Relaxed structures: P-6m2 MoC(11-20) on I-42m Zr3GeO8(101)

4 cells of MoC(11-20) on 2 of Zr3GeO8(101), with [1-100] along [010]; the film is strained by +2.8% and −0.6% in the plane and −0.7% along its normal. The learned potential PET-MAD placed the film on the substrate, for up to three pairs of terminations. DFT then relaxed up to 6 Å on each side of the interface, with the rest of the substrate held and the rest of the film rigid, and the same atoms of each slab alone.

The interface (32 C, 8 Ge, 32 Mo, 64 O and 24 Zr atoms), relaxed in r2SCAN+rVV10:
160
Lattice="5.0088 0 0 0 11.5923 0 0 0 43.2" pbc="T T F"
O 1.061 2.664 6.95
O 3.565 8.46 6.95
Ge 2.06 3.693 7.887
Ge 4.564 9.489 7.887
O 1.581 5.371 8.072
O 4.086 11.168 8.072
O 1.59 0.328 8.156
O 4.095 6.124 8.156
Zr 0.092 1.469 8.49
O 3.669 3.428 8.51
Zr 2.596 7.265 8.49
O 1.165 9.224 8.51
O 1.115 3.191 9.459
O 3.619 8.987 9.459
Zr 4.99 5.171 9.619
Zr 2.485 10.967 9.619
O 3.522 1.213 9.916
O 1.017 7.009 9.916
O 1.047 0.801 10.592
O 3.552 6.597 10.592
Zr 2.562 2.693 10.889
Zr 0.058 8.489 10.889
O 4.063 4.005 11.234
O 1.558 9.801 11.234
O 1.45 4.852 11.433
O 3.954 10.649 11.433
Ge 4.995 0.372 11.952
Ge 2.491 6.168 11.952
O 3.94 1.693 12.517
O 1.435 7.489 12.517
O 1.519 2.541 12.609
O 4.023 8.337 12.609
Zr 0 3.825 13.087
Zr 2.504 9.621 13.087
O 1.069 0.003 13.326
O 3.573 5.799 13.326
O 0.986 5.339 14.046
O 3.49 11.135 14.046
Zr 2.504 1.468 14.216
Zr 0 7.264 14.216
O 3.49 3.392 14.387
O 0.986 9.188 14.387
O 1.069 2.933 15.106
O 3.573 8.729 15.106
Zr 2.504 4.907 15.345
Zr 0 10.703 15.345
O 1.519 0.395 15.823
O 4.023 6.191 15.823
O 3.94 1.243 15.915
O 1.435 7.039 15.915
Ge 0 2.55 16.475
Ge 2.504 8.346 16.475
O 3.94 3.857 17.034
O 1.435 9.653 17.034
O 1.519 4.705 17.127
O 4.023 10.501 17.127
Zr 2.504 0.193 17.604
Zr 0 5.989 17.604
O 1.069 2.167 17.844
O 3.573 7.963 17.844
O 3.49 1.707 18.563
O 0.986 7.503 18.563
Zr 2.504 3.632 18.733
Zr 0 9.428 18.733
O 3.49 5.556 18.904
O 0.986 11.353 18.904
O 3.538 10.912 19.594
O 1.115 5.137 19.724
Zr 0.031 1.283 19.917
Zr 2.492 7.041 19.871
O 3.965 8.379 20.233
O 1.589 2.519 20.41
O 4.021 3.405 20.443
O 1.383 9.19 20.401
Ge 2.398 10.571 20.895
Ge 0.04 4.707 21.111
O 1.176 0.088 21.484
O 4.053 6.148 21.451
O 3.876 1.032 21.667
O 1.691 7.132 21.923
Zr 4.967 8.246 21.958
Zr 2.679 2.567 22.244
O 3.449 9.972 22.203
O 1.359 4.41 22.317
O 3.956 4.129 22.906
Zr 4.79 0.108 23.319
Zr 2.705 5.876 23.347
O 0.706 9.737 23.295
O 1.17 1.778 23.427
O 3.977 7.609 23.548
Zr 2.466 9.038 23.974
O 3.731 1.855 24.125
Zr 0.319 3.401 24.303
O 3.161 10.893 24.496
O 2.097 4.374 24.723
O 1.908 7.18 24.753
Mo 3.477 1.48 26.219
C 4.992 0.185 26.34
Mo 3.387 7.381 26.33
C 4.837 3.054 26.425
Mo 3.317 4.51 26.373
Mo 3.464 10.225 26.388
C 4.802 5.856 26.48
C 4.885 8.791 26.5
C 2.553 0.139 27.686
Mo 0.867 1.562 27.685
C 2.504 2.979 27.697
Mo 0.823 4.456 27.733
C 2.495 5.916 27.727
Mo 0.846 7.353 27.714
C 2.529 8.802 27.742
Mo 0.873 10.244 27.697
C 0.046 0.114 29.15
Mo 3.367 1.553 29.155
C 0.01 2.998 29.163
Mo 3.348 4.444 29.17
C 0.012 5.911 29.158
Mo 3.361 7.357 29.173
C 0.033 8.804 29.167
Mo 3.375 10.253 29.188
C 2.531 0.112 30.607
Mo 0.864 1.554 30.595
C 2.52 3.003 30.611
Mo 0.855 4.451 30.599
C 2.523 5.904 30.61
Mo 0.861 7.354 30.599
C 2.532 8.802 30.616
Mo 0.868 10.253 30.6
C 0.026 0.106 32.046
C 0.026 3.004 32.046
C 0.026 5.902 32.046
C 0.026 8.8 32.046
Mo 3.367 1.557 32.055
Mo 3.367 4.456 32.055
Mo 3.367 7.354 32.055
Mo 3.367 10.252 32.055
C 2.536 0.104 33.477
Mo 0.859 1.556 33.477
C 2.536 3.002 33.477
Mo 0.859 4.454 33.477
C 2.536 5.9 33.477
Mo 0.859 7.352 33.477
C 2.536 8.798 33.477
Mo 0.859 10.25 33.477
C 5 0.101 34.944
Mo 3.353 1.556 34.94
C 5 2.999 34.944
Mo 3.353 4.454 34.94
C 5 5.897 34.944
Mo 3.353 7.352 34.94
C 5 8.795 34.944
Mo 3.353 10.25 34.94
C 2.358 0.099 36.164
C 2.358 2.997 36.164
C 2.358 5.896 36.164
C 2.358 8.794 36.164
Mo 0.942 1.557 36.27
Mo 0.942 4.455 36.27
Mo 0.942 7.353 36.27
Mo 0.942 10.251 36.27

The strained slab of P-6m2 MoC(11-20) alone (32 C and 32 Mo atoms), relaxed in r2SCAN+rVV10:
64
Lattice="5.0088 0 0 0 11.5923 0 0 0 23.04" pbc="T T F"
Mo 3.386 1.553 6.574
Mo 3.385 4.452 6.574
Mo 3.385 7.349 6.574
Mo 3.386 10.248 6.574
C 4.81 0.103 6.655
C 4.81 3.001 6.655
C 4.81 5.9 6.655
C 4.81 8.797 6.655
C 2.446 0.104 7.915
Mo 0.792 1.553 7.918
C 2.446 3.002 7.915
Mo 0.792 4.451 7.918
C 2.446 5.9 7.915
Mo 0.792 7.349 7.918
C 2.446 8.798 7.915
Mo 0.792 10.247 7.918
C 4.971 0.104 9.368
Mo 3.301 1.553 9.366
C 4.971 3.002 9.368
Mo 3.301 4.451 9.366
C 4.971 5.9 9.368
Mo 3.301 7.349 9.366
C 4.971 8.798 9.368
Mo 3.301 10.247 9.366
C 2.468 0.104 10.808
Mo 0.803 1.553 10.799
C 2.468 3.002 10.808
Mo 0.803 4.451 10.799
C 2.468 5.9 10.808
Mo 0.803 7.349 10.799
C 2.468 8.798 10.808
Mo 0.803 10.247 10.799
C 4.976 0.102 12.246
C 4.976 3 12.246
C 4.976 5.898 12.246
C 4.976 8.796 12.246
Mo 3.307 1.554 12.255
Mo 3.307 4.452 12.255
Mo 3.307 7.35 12.255
Mo 3.307 10.248 12.255
C 2.477 0.1 13.678
Mo 0.8 1.552 13.677
C 2.477 2.998 13.678
Mo 0.8 4.45 13.677
C 2.477 5.896 13.678
Mo 0.8 7.348 13.677
C 2.477 8.794 13.678
Mo 0.8 10.246 13.677
C 4.941 0.097 15.144
Mo 3.293 1.552 15.14
C 4.941 2.995 15.144
Mo 3.293 4.45 15.14
C 4.941 5.893 15.144
Mo 3.293 7.348 15.14
C 4.941 8.791 15.144
Mo 3.293 10.246 15.14
C 2.299 0.095 16.364
C 2.299 2.994 16.364
C 2.299 5.892 16.364
C 2.299 8.79 16.364
Mo 0.883 1.553 16.47
Mo 0.883 4.451 16.47
Mo 0.883 7.349 16.47
Mo 0.883 10.247 16.47

The interface (32 C, 8 Ge, 32 Mo, 64 O and 24 Zr atoms), relaxed in r2SCAN+rVV10:
160
Lattice="5.0088 0 0 0 11.5923 0 0 0 43.2" pbc="T T F"
O 1.464 1.524 6.952
O 3.969 7.32 6.952
O 0.948 4.842 7.285
O 3.452 10.638 7.285
Zr 0.29 3.009 7.615
Zr 2.795 8.805 7.615
Zr 2.461 0.457 8.318
O 3.689 4.409 8.288
Zr 4.965 6.253 8.318
O 1.185 10.205 8.288
O 4.074 1.756 8.781
O 1.57 7.552 8.781
O 1.435 2.845 9.242
O 3.939 8.641 9.242
Ge 2.606 4.138 9.642
Ge 0.102 9.935 9.642
O 1.526 0.383 10.209
O 1.478 5.363 10.198
O 4.031 6.179 10.209
O 3.982 11.159 10.198
Zr 4.998 1.646 10.72
Zr 2.494 7.442 10.72
O 3.621 3.606 10.972
O 1.116 9.402 10.972
O 0.963 3.163 11.749
O 3.467 8.959 11.749
Zr 0.015 5.104 11.876
Zr 2.519 10.9 11.876
O 3.488 1.228 12.028
O 0.983 7.024 12.028
O 1.069 0.769 12.753
O 3.573 6.565 12.753
Zr 2.504 2.743 12.992
Zr 0 8.539 12.992
O 4.023 4.027 13.47
O 1.519 9.823 13.47
O 1.435 4.875 13.562
O 3.94 10.671 13.562
Ge 0 0.386 14.122
Ge 2.504 6.182 14.122
O 3.94 1.693 14.681
O 1.435 7.489 14.681
O 1.519 2.541 14.773
O 4.023 8.337 14.773
Zr 0 3.825 15.251
Zr 2.504 9.621 15.251
O 1.069 0.003 15.491
O 3.573 5.799 15.491
O 0.986 5.339 16.21
O 3.49 11.135 16.21
Zr 2.504 1.468 16.38
Zr 0 7.264 16.38
O 3.49 3.392 16.551
O 0.986 9.188 16.551
O 1.069 2.933 17.27
O 3.573 8.729 17.27
Zr 2.504 4.907 17.509
Zr 0 10.703 17.509
O 1.519 0.395 17.987
O 4.023 6.191 17.987
O 3.94 1.243 18.08
O 1.435 7.039 18.08
Ge 0 2.55 18.639
Ge 2.504 8.346 18.639
O 3.936 3.833 19.223
O 1.445 9.659 19.181
O 1.524 4.745 19.34
O 4.019 10.53 19.304
Zr 2.505 0.269 19.779
Zr 4.978 5.988 19.778
O 1.185 2.156 19.893
O 3.618 7.949 19.944
O 1.037 7.511 20.67
Zr 0.032 9.423 20.839
O 3.505 1.732 20.927
Zr 2.428 3.632 20.96
O 3.506 5.502 21.12
O 1.013 11.342 21.058
O 3.648 10.851 21.838
O 1.002 5.078 21.934
Zr 2.52 7.054 21.973
Zr 4.969 1.048 22.22
O 4.149 8.196 22.338
O 1.206 2.603 22.42
O 1.478 9.276 22.67
O 3.527 3.631 22.936
Ge 4.997 4.607 23.342
Ge 2.648 10.484 23.258
O 1.649 0.304 23.634
O 1.882 6.962 23.784
Zr 0.244 8.035 24.026
O 4.128 1.177 24.127
Zr 2.331 2.27 24.164
O 4.444 6.112 24.167
O 3.92 9.821 24.305
O 0.641 3.69 24.715
Mo 4.129 0.711 26.272
Mo 4.094 6.543 26.326
Mo 4.069 9.434 26.34
C 2.677 2.233 26.398
Mo 4.187 3.693 26.366
C 2.678 5.015 26.486
C 2.646 7.982 26.493
C 2.61 10.995 26.471
Mo 1.676 0.766 27.701
C 5.008 2.186 27.685
Mo 1.687 3.656 27.726
C 0.008 5.116 27.72
Mo 1.67 6.549 27.7
C 4.972 7.994 27.716
Mo 1.649 9.448 27.688
C 4.981 10.909 27.699
Mo 4.161 0.755 29.165
C 2.509 2.202 29.165
Mo 4.17 3.649 29.164
C 2.5 5.112 29.163
Mo 4.16 6.555 29.177
C 2.478 8.009 29.165
Mo 4.15 9.448 29.183
C 2.479 10.898 29.159
Mo 1.653 0.756 30.6
C 5.003 2.205 30.611
Mo 1.658 3.653 30.6
C 4.999 5.101 30.611
Mo 1.651 6.555 30.601
C 4.991 8.003 30.615
Mo 1.648 9.453 30.6
C 4.994 10.904 30.61
C 2.488 2.205 32.047
C 2.488 5.103 32.047
C 2.488 8.001 32.047
C 2.488 10.899 32.047
Mo 4.157 0.758 32.056
Mo 4.157 3.656 32.056
Mo 4.157 6.554 32.056
Mo 4.157 9.452 32.056
Mo 1.655 0.757 33.478
C 4.987 2.203 33.479
Mo 1.655 3.655 33.478
C 4.987 5.101 33.479
Mo 1.655 6.553 33.478
C 4.987 7.999 33.479
Mo 1.655 9.451 33.478
C 4.987 10.897 33.479
Mo 4.17 0.756 34.942
C 2.523 2.2 34.945
Mo 4.17 3.655 34.942
C 2.523 5.098 34.945
Mo 4.17 6.553 34.942
C 2.523 7.996 34.945
Mo 4.17 9.451 34.942
C 2.523 10.894 34.945
C 0.156 2.198 36.166
C 0.156 5.096 36.166
C 0.156 7.994 36.166
C 0.156 10.892 36.166
Mo 1.572 0.758 36.271
Mo 1.572 3.656 36.271
Mo 1.572 6.554 36.271
Mo 1.572 9.452 36.271

The interface (32 C, 8 Ge, 32 Mo, 64 O and 24 Zr atoms), relaxed in r2SCAN+rVV10:
160
Lattice="5.0088 0 0 0 11.5923 0 0 0 43.2" pbc="T T F"
O 3.509 4.927 7.121
O 1.005 10.723 7.121
Zr 2.336 0.657 7.708
O 4.05 1.69 7.678
Zr 4.84 6.453 7.708
O 1.545 7.486 7.678
O 1.604 2.637 7.892
O 4.109 8.433 7.892
Ge 2.518 4.108 8.325
Ge 0.013 9.904 8.325
O 1.154 5.179 8.839
O 3.659 10.975 8.839
O 1.376 0.505 9.395
O 3.88 6.301 9.395
Zr 4.896 1.923 9.459
Zr 2.392 7.719 9.459
O 3.584 3.72 9.73
O 1.079 9.516 9.73
O 0.989 3.226 10.618
O 3.494 9.022 10.618
Zr 4.998 5.121 10.84
Zr 2.494 10.917 10.84
O 3.561 1.243 10.862
O 1.056 7.04 10.862
O 1.225 0.784 11.849
O 3.729 6.58 11.849
Zr 2.47 2.7 11.927
Zr 4.975 8.496 11.927
O 4.023 4.027 12.404
O 1.519 9.823 12.404
O 1.435 4.875 12.497
O 3.94 10.671 12.497
Ge 0 0.386 13.056
Ge 2.504 6.182 13.056
O 3.94 1.693 13.615
O 1.435 7.489 13.615
O 1.519 2.541 13.708
O 4.023 8.337 13.708
Zr 0 3.825 14.185
Zr 2.504 9.621 14.185
O 1.069 0.003 14.425
O 3.573 5.799 14.425
O 0.986 5.339 15.144
O 3.49 11.135 15.144
Zr 2.504 1.468 15.315
Zr 0 7.264 15.315
O 3.49 3.392 15.485
O 0.986 9.188 15.485
O 1.069 2.933 16.204
O 3.573 8.729 16.204
Zr 2.504 4.907 16.444
Zr 0 10.703 16.444
O 1.519 0.395 16.921
O 4.023 6.191 16.921
O 3.94 1.243 17.014
O 1.435 7.039 17.014
Ge 0 2.55 17.573
Ge 2.504 8.346 17.573
O 3.94 3.857 18.132
O 1.435 9.653 18.132
O 1.519 4.705 18.225
O 4.023 10.501 18.225
Zr 2.504 0.193 18.702
Zr 0 5.989 18.702
O 1.069 2.167 18.942
O 3.573 7.963 18.942
O 3.503 1.678 19.668
O 0.968 7.485 19.687
Zr 2.495 3.653 19.8
Zr 0.017 9.415 19.856
O 1 11.337 19.943
O 3.445 5.587 19.972
O 1.014 5.121 20.702
Zr 0.067 1.253 20.897
O 3.723 10.851 20.866
Zr 2.471 7.081 21.04
O 1.532 2.6 21.348
O 1.534 9.183 21.441
O 3.929 3.361 21.487
O 4.01 8.347 21.624
Ge 4.943 4.707 22.043
Ge 2.663 10.342 22.262
O 1.806 0.346 22.395
O 3.638 5.798 22.557
O 1.263 6.884 22.814
O 4.455 1.302 22.911
Zr 2.66 2.364 23.033
O 1.01 4.173 23.33
Zr 0.059 8.416 23.415
O 4.025 10.284 23.521
O 1.555 9.831 23.863
Zr 0.612 0.053 24.136
Zr 2.237 5.629 24.177
O 3.281 3.817 24.34
O 3.39 7.566 24.475
O 2.3 1.224 24.748
Mo 3.845 4.102 26.214
C 0.393 5.462 26.23
Mo 3.875 6.854 26.25
C 0.317 8.452 26.228
Mo 3.767 9.739 26.188
Mo 3.698 1.139 26.268
C 0.203 2.466 26.337
C 0.158 11.252 26.326
Mo 1.2 1.103 27.604
C 2.91 2.591 27.605
Mo 1.261 4.001 27.571
C 2.961 5.452 27.636
Mo 1.285 6.905 27.562
C 2.936 8.348 27.586
Mo 1.226 9.808 27.58
C 2.867 11.226 27.61
C 0.418 2.56 29.04
C 0.447 5.453 29.045
C 0.437 8.345 29.029
Mo 3.747 9.793 29.037
C 0.393 11.244 29.045
Mo 3.742 1.1 29.054
Mo 3.768 4.008 29.071
Mo 3.779 6.9 29.072
Mo 1.25 1.101 30.483
C 2.92 2.547 30.496
Mo 1.263 4.003 30.481
C 2.932 5.452 30.501
Mo 1.266 6.899 30.479
C 2.925 8.353 30.493
Mo 1.256 9.794 30.479
C 2.915 11.244 30.495
Mo 3.763 1.102 31.939
C 0.423 2.549 31.93
Mo 3.763 4 31.939
C 0.423 5.447 31.93
Mo 3.763 6.898 31.939
C 0.423 8.345 31.93
Mo 3.763 9.796 31.939
C 0.423 11.243 31.93
Mo 1.256 1.101 33.361
C 2.933 2.547 33.362
Mo 1.256 3.999 33.361
C 2.933 5.445 33.362
Mo 1.256 6.897 33.361
C 2.933 8.343 33.362
Mo 1.256 9.795 33.361
C 2.933 11.241 33.362
Mo 3.749 1.1 34.825
C 0.388 2.544 34.828
Mo 3.749 3.999 34.825
C 0.388 5.442 34.828
Mo 3.749 6.897 34.825
C 0.388 8.34 34.828
Mo 3.749 9.795 34.825
C 0.388 11.238 34.828
C 2.755 2.542 36.048
C 2.755 5.44 36.048
C 2.755 8.338 36.048
C 2.755 11.236 36.048
Mo 1.339 1.101 36.154
Mo 1.339 4 36.154
Mo 1.339 6.898 36.154
Mo 1.339 9.796 36.154
